Relaxed structures: W(110) on Al-ended LiAlO2(101) (γ-LiAlO2 structure)

The metal film is strained to fit the substrate, and the learned potential PET-MAD placed it. DFT then relaxed the substrate's upper half and the film's two nearest planes, with the rest of the film rigid.

The interface (12 Al, 12 Li, 24 O and 24 W atoms), relaxed in r2SCAN+rVV10:
72
Lattice="0 -5.1427 0 8.0807 0 0 0 0 31.287" pbc="T T F"
Li 1.503 -2.562 5.5
O 0.414 -3.87 6.081
Li 0.271 -0.589 6.254
O 2.056 -1.148 6.477
Li 2.047 -4.483 6.793
Li 5.678 -0.898 7.146
O 5.776 -4.098 7.212
Al 7.399 -3.447 7.369
O 7.33 -1.665 7.586
O 3.009 -3.438 7.983
Al 2.741 -1.69 7.975
Al 4.511 -4.228 8.41
O 4.24 -0.852 8.418
O 8.052 -4.273 8.824
Al 8.032 -0.891 9.026
O 1.565 -1.52 9.306
Li 1.597 -3.51 9.478
O 5.033 -3.651 9.987
Li 5.18 -1.602 9.969
Li 6.842 -4.16 10.406
O 6.989 -1.081 10.438
Li 2.348 -0.959 10.96
O 2.381 -4.075 11.124
Al 4.003 -3.472 11.402
O 4.001 -1.715 11.602
O 7.756 -3.44 11.984
Al 7.557 -1.686 11.989
Al 1.164 -4.267 12.4
O 0.973 -0.88 12.425
O 4.72 -4.279 12.77
Al 4.731 -0.884 12.955
O 6.348 -1.487 13.271
Li 6.319 -3.512 13.491
Li 1.938 -1.651 13.901
O 1.714 -3.728 13.992
Li 3.536 -4.203 14.396
O 3.728 -1.041 14.391
Li 7.123 -0.925 14.935
O 7.126 -4.114 15.168
Al 0.66 -3.498 15.387
O 0.678 -1.739 15.475
O 4.557 -3.372 15.722
Al 4.314 -1.68 15.903
Al 5.903 -4.171 16.465
O 5.684 -0.801 16.619
O 1.192 -4.327 16.87
Al 1.322 -0.954 16.871
O 3.027 -1.335 17.021
W 5.842 -0.486 18.861
W 0.422 -4.657 18.954
W 3.148 -1.326 19.04
W 3.131 -3.891 19.149
W 5.875 -3.081 19.096
W 0.364 -2.07 19.16
W 4.471 -4.74 21.252
W 7.141 -3.885 21.271
W 1.773 -3.021 21.276
W 4.473 -2.151 21.284
W 7.148 -1.291 21.27
W 1.758 -0.448 21.285
W 0.423 -4.733 23.526
W 3.117 -3.876 23.526
W 5.811 -3.019 23.526
W 0.423 -2.162 23.526
W 3.117 -1.305 23.526
W 5.811 -0.447 23.526
W 4.464 -4.733 25.762
W 7.157 -3.876 25.762
W 1.77 -3.019 25.762
W 4.464 -2.162 25.762
W 7.157 -1.305 25.762
W 1.77 -0.447 25.762

The substrate's slab alone (12 Al, 12 Li and 24 O atoms), relaxed in r2SCAN+rVV10:
48
Lattice="0 -5.1427 0 8.0807 0 0 0 0 31.287" pbc="T T F"
Li 1.503 -2.562 5.5
O 0.414 -3.87 6.081
Li 0.271 -0.589 6.254
O 2.056 -1.148 6.477
Li 2.047 -4.483 6.793
Li 5.678 -0.898 7.146
O 5.776 -4.098 7.212
Al 7.399 -3.447 7.369
O 7.33 -1.665 7.586
O 3.009 -3.438 7.983
Al 2.741 -1.69 7.975
Al 4.511 -4.228 8.41
O 4.24 -0.852 8.418
O 8.052 -4.273 8.824
Al 8.032 -0.891 9.026
O 1.565 -1.52 9.306
Li 1.597 -3.51 9.478
O 5.033 -3.651 9.987
Li 5.18 -1.602 9.969
Li 6.842 -4.16 10.406
O 6.989 -1.081 10.438
Li 2.348 -0.959 10.96
O 2.381 -4.075 11.124
Al 4.003 -3.472 11.402
O 3.991 -1.72 11.627
O 7.774 -3.423 11.932
Al 7.568 -1.669 11.979
Al 1.168 -4.248 12.402
O 0.972 -0.861 12.438
O 4.701 -4.293 12.793
Al 4.706 -0.908 13.012
O 6.344 -1.497 13.234
Li 6.366 -3.507 13.313
Li 1.957 -1.659 13.9
O 1.73 -3.662 13.962
Li 3.498 -4.172 14.425
O 3.712 -1.076 14.464
Li 7.191 -1.093 14.92
O 7.162 -3.983 14.966
Al 0.703 -3.451 15.399
O 0.772 -1.703 15.572
O 4.497 -3.419 15.885
Al 5.861 -4.381 15.998
Al 4.283 -1.695 16.061
O 5.839 -0.897 16.3
Al 1.642 -0.75 16.725
O 1.097 -4.31 16.824
O 3.117 -1.315 17.257

The substrate's slab alone (12 Al, 12 Li and 24 O atoms), relaxed in r2SCAN+rVV10:
48
Lattice="0 -5.1427 0 8.0807 0 0 0 0 31.287" pbc="T T F"
Li 1.503 -2.562 5.5
O 0.414 -3.87 6.081
Li 0.271 -0.589 6.254
O 2.056 -1.148 6.477
Li 2.047 -4.483 6.793
Li 5.678 -0.898 7.146
O 5.776 -4.098 7.212
Al 7.399 -3.447 7.369
O 7.33 -1.665 7.586
O 3.009 -3.438 7.983
Al 2.741 -1.69 7.975
Al 4.511 -4.228 8.41
O 4.24 -0.852 8.418
O 8.052 -4.273 8.824
Al 8.032 -0.891 9.026
O 1.565 -1.52 9.306
Li 1.597 -3.51 9.478
O 5.033 -3.651 9.987
Li 5.18 -1.602 9.969
Li 6.842 -4.16 10.406
O 6.989 -1.081 10.438
Li 2.348 -0.959 10.96
O 2.381 -4.075 11.124
Al 4.003 -3.472 11.402
O 3.99 -1.72 11.621
O 7.775 -3.423 11.936
Al 7.569 -1.664 11.98
Al 1.17 -4.252 12.404
O 0.979 -0.864 12.426
O 4.696 -4.294 12.797
Al 4.698 -0.911 13.009
O 6.336 -1.492 13.225
Li 6.371 -3.526 13.283
Li 1.936 -1.641 13.913
O 1.721 -3.681 13.975
Li 3.493 -4.178 14.426
O 3.705 -1.086 14.46
O 7.117 -3.696 15.026
Li 7.043 -1.596 15.017
Al 0.731 -3.441 15.425
O 0.801 -1.691 15.581
O 4.474 -3.432 15.897
Al 5.866 -4.376 15.96
Al 4.266 -1.702 16.06
O 5.831 -0.893 16.265
Al 1.644 -0.741 16.746
O 1.067 -4.312 16.853
O 3.125 -1.293 17.268

The strained film alone (24 W atoms), relaxed in r2SCAN+rVV10:
24
Lattice="0 -5.1427 0 8.0807 0 0 0 0 31.287" pbc="T T F"
W 4.311 -4.407 19.189
W 7.005 -3.55 19.189
W 1.618 -2.693 19.189
W 4.311 -1.836 19.189
W 7.005 -0.979 19.189
W 1.618 -0.121 19.189
W 0.272 -4.408 21.376
W 2.965 -3.551 21.376
W 5.659 -2.694 21.376
W 0.272 -1.837 21.376
W 2.965 -0.98 21.376
W 5.659 -0.123 21.376
W 4.312 -4.409 23.636
W 7.005 -3.552 23.636
W 1.618 -2.695 23.636
W 4.312 -1.838 23.636
W 7.005 -0.981 23.636
W 1.618 -0.124 23.636
W 0.271 -4.409 25.871
W 2.965 -3.552 25.871
W 5.658 -2.695 25.871
W 0.271 -1.838 25.871
W 2.965 -0.981 25.871
W 5.658 -0.124 25.871
